Relaxed structures from a DFT study of these cases:
- cleavage on the (111) plane of TiN (Fm-3m)
- the (111) surface of TiN (Fm-3m)

They can include metastable forms, forms that only their symmetry keeps from distorting, and reference structures, such as a clean host or a free molecule. Many lattices were held, and may come from another functional. Learned potentials proposed many of the starting structures, and made any amorphous part.

A slab (7 N and 7 Ti atoms), relaxed in r2SCAN with the first 4 atoms held:
14
Lattice="2.9921 0 0 1.496 2.5912 0 0 0 28.4" pbc="T T F"
N 2.992 1.727 12.358
Ti 1.496 0.864 13.579
N 0 0 14.801
Ti 2.992 1.727 16.022
Ti 1.496 0.864 6.345
N 0 0 7.455
Ti 2.992 1.727 8.669
N 1.496 0.864 9.925
Ti 0 0 11.161
N 1.496 0.864 17.243
Ti 0 0 18.478
N 2.992 1.727 19.605
Ti 1.496 0.864 21.142
N 0 0 21.902

A slab (7 N and 7 Ti atoms, net moment 0.7 μB), relaxed in r2SCAN with the first 4 atoms held:
14
Lattice="2.9921 0 0 1.496 2.5912 0 0 0 28.4" pbc="T T F"
N 2.992 1.727 12.358
Ti 1.496 0.864 13.579
N 0 0 14.801
Ti 2.992 1.727 16.022
Ti 1.496 0.866 6.335
N 2.992 0.002 7.454
Ti 2.992 1.729 8.667
N 1.496 0.865 9.916
Ti 2.992 0.001 11.164
N 1.496 0.862 17.243
Ti 1.496 2.588 18.477
N 2.992 1.725 19.603
Ti 1.496 0.858 21.14
N 1.496 2.587 21.899

A slab (28 N and 28 Ti atoms, net moment 2.7 μB), relaxed in r2SCAN with the first 16 atoms held:
56
Lattice="5.9841 0 0 2.9921 5.1824 0 0 0 28.4" pbc="T T F"
N 2.992 1.727 12.358
N 5.984 1.727 12.358
N 4.488 4.319 12.358
N 7.48 4.319 12.358
Ti 1.496 0.864 13.579
Ti 4.488 0.864 13.579
Ti 2.992 3.455 13.579
Ti 5.984 3.455 13.579
N 0 0 14.801
N 2.992 0 14.801
N 1.496 2.591 14.801
N 4.488 2.591 14.801
Ti 2.992 1.727 16.022
Ti 5.984 1.727 16.022
Ti 4.488 4.319 16.022
Ti 7.48 4.319 16.022
Ti 1.496 0.864 6.334
Ti 4.488 0.864 6.334
Ti 2.992 3.455 6.334
Ti 5.984 3.455 6.334
N 0 0 7.453
N 2.992 0 7.453
N 1.496 2.591 7.453
N 4.488 2.591 7.453
Ti 2.992 1.727 8.667
Ti 5.984 1.727 8.667
Ti 4.488 4.319 8.667
Ti 7.48 4.319 8.667
N 1.496 0.864 9.916
N 4.488 0.864 9.916
N 2.992 3.455 9.916
N 5.984 3.455 9.916
Ti 0 0 11.163
Ti 2.992 0 11.163
Ti 1.496 2.591 11.163
Ti 4.488 2.591 11.163
N 1.496 0.864 17.243
N 4.488 0.864 17.243
N 2.992 3.455 17.243
N 5.984 3.455 17.243
Ti 0 0 18.477
Ti 2.992 0 18.477
Ti 1.496 2.591 18.477
Ti 4.488 2.591 18.477
N 2.992 1.727 19.603
N 5.984 1.727 19.603
N 4.488 4.319 19.603
N 7.48 4.319 19.603
Ti 1.496 0.864 21.14
Ti 4.488 0.864 21.14
Ti 2.992 3.455 21.14
Ti 5.984 3.455 21.14
N 0 0 21.899
N 2.992 0 21.899
N 1.496 2.591 21.899
N 4.488 2.591 21.899

A slab (28 N and 28 Ti atoms), relaxed in r2SCAN with the first 16 atoms held:
56
Lattice="5.9841 0 0 2.9921 5.1824 0 0 0 30.8" pbc="T T F"
Ti 1.496 0.864 13.579
Ti 4.488 0.864 13.579
Ti 2.992 3.455 13.579
Ti 5.984 3.455 13.579
N 0 0 14.801
N 2.992 0 14.801
N 1.496 2.591 14.801
N 4.488 2.591 14.801
Ti 2.992 1.727 16.022
Ti 5.984 1.727 16.022
Ti 4.488 4.319 16.022
Ti 7.48 4.319 16.022
N 1.496 0.864 17.244
N 4.488 0.864 17.244
N 2.992 3.455 17.244
N 5.984 3.455 17.244
Ti 1.498 0.865 6.604
N 0.086 0.05 7.502
N 2.907 0.05 7.504
N 1.497 2.493 7.504
Ti 7.479 4.318 8.526
Ti 2.98 1.721 8.77
Ti 5.993 1.719 8.762
Ti 4.486 4.33 8.762
N 4.488 0.845 9.89
N 1.496 0.864 9.936
N 2.976 3.464 9.89
N 5.999 3.464 9.892
Ti 4.488 2.591 11.128
Ti 7.481 2.614 11.12
Ti 6.005 5.171 11.12
Ti 8.957 5.171 11.118
N 2.991 1.727 12.355
N 5.986 1.727 12.357
N 4.489 4.32 12.357
N 7.479 4.318 12.354
Ti -0.001 0 18.496
Ti 2.993 0.002 18.461
Ti 1.498 2.591 18.461
Ti 4.486 2.59 18.46
N 2.992 1.727 19.687
N 5.985 1.711 19.685
N 4.474 4.327 19.685
N 7.494 4.327 19.684
Ti 5.985 3.455 20.773
Ti 1.494 0.863 20.961
Ti 4.492 0.862 20.962
Ti 2.993 3.459 20.962
N 4.527 2.614 22.129
N 7.442 2.614 22.129
N 5.985 5.137 22.129
N 0.001 0 22.183
Ti 5.984 1.851 23.221
Ti 4.595 4.257 23.221
Ti 7.374 4.257 23.222
N 5.985 3.456 24.308

A slab (14 N and 14 Ti atoms, net moment 1.3 μB), relaxed in r2SCAN with the first 8 atoms held:
28
Lattice="2.9921 0 0 0 5.1824 0 0 0 28.4" pbc="T T F"
N 0 1.727 12.358
N 1.496 4.319 12.358
Ti 1.496 0.864 13.579
Ti 0 3.455 13.579
N 0 0 14.801
N 1.496 2.591 14.801
Ti 0 1.727 16.022
Ti 1.496 4.319 16.022
Ti 1.496 0.864 6.334
Ti 0 3.455 6.334
N 0 0 7.453
N 1.496 2.591 7.453
Ti 0 1.727 8.667
Ti 1.496 4.319 8.667
N 1.496 0.864 9.916
N 0 3.455 9.916
Ti 0 0 11.163
Ti 1.496 2.591 11.163
N 1.496 0.864 17.243
N 0 3.455 17.243
Ti 0 0 18.477
Ti 1.496 2.591 18.477
N 0 1.727 19.603
N 1.496 4.319 19.603
Ti 1.496 0.864 21.14
Ti 0 3.455 21.14
N 0 0 21.899
N 1.496 2.591 21.899

A slab (14 N and 14 Ti atoms), relaxed in r2SCAN with the first 6 atoms held:
28
Lattice="2.9921 0 0 0 5.1824 0 0 0 29.6" pbc="T T F"
N 2.991 0 13.579
N 1.495 2.591 13.579
Ti 2.991 1.727 14.801
Ti 1.495 4.318 14.801
N 1.495 0.863 16.022
N 2.991 3.455 16.022
N 2.991 0.067 6.473
Ti 1.495 4.418 7.337
Ti 2.991 1.652 7.533
N 1.495 0.86 8.696
N 2.991 3.45 8.673
Ti 1.495 2.618 9.928
Ti 2.991 5.154 9.898
N 2.991 1.724 11.129
N 1.495 4.314 11.14
Ti 1.495 0.861 12.346
Ti 2.991 3.45 12.367
Ti 2.991 0.004 17.235
Ti 1.495 2.594 17.255
N 2.991 1.73 18.472
N 1.495 4.322 18.462
Ti 1.495 0.836 19.673
Ti 2.991 3.483 19.704
N 2.991 0.005 20.929
N 1.495 2.594 20.906
Ti 2.991 1.803 22.068
Ti 1.495 4.219 22.265
N 2.991 3.388 23.128
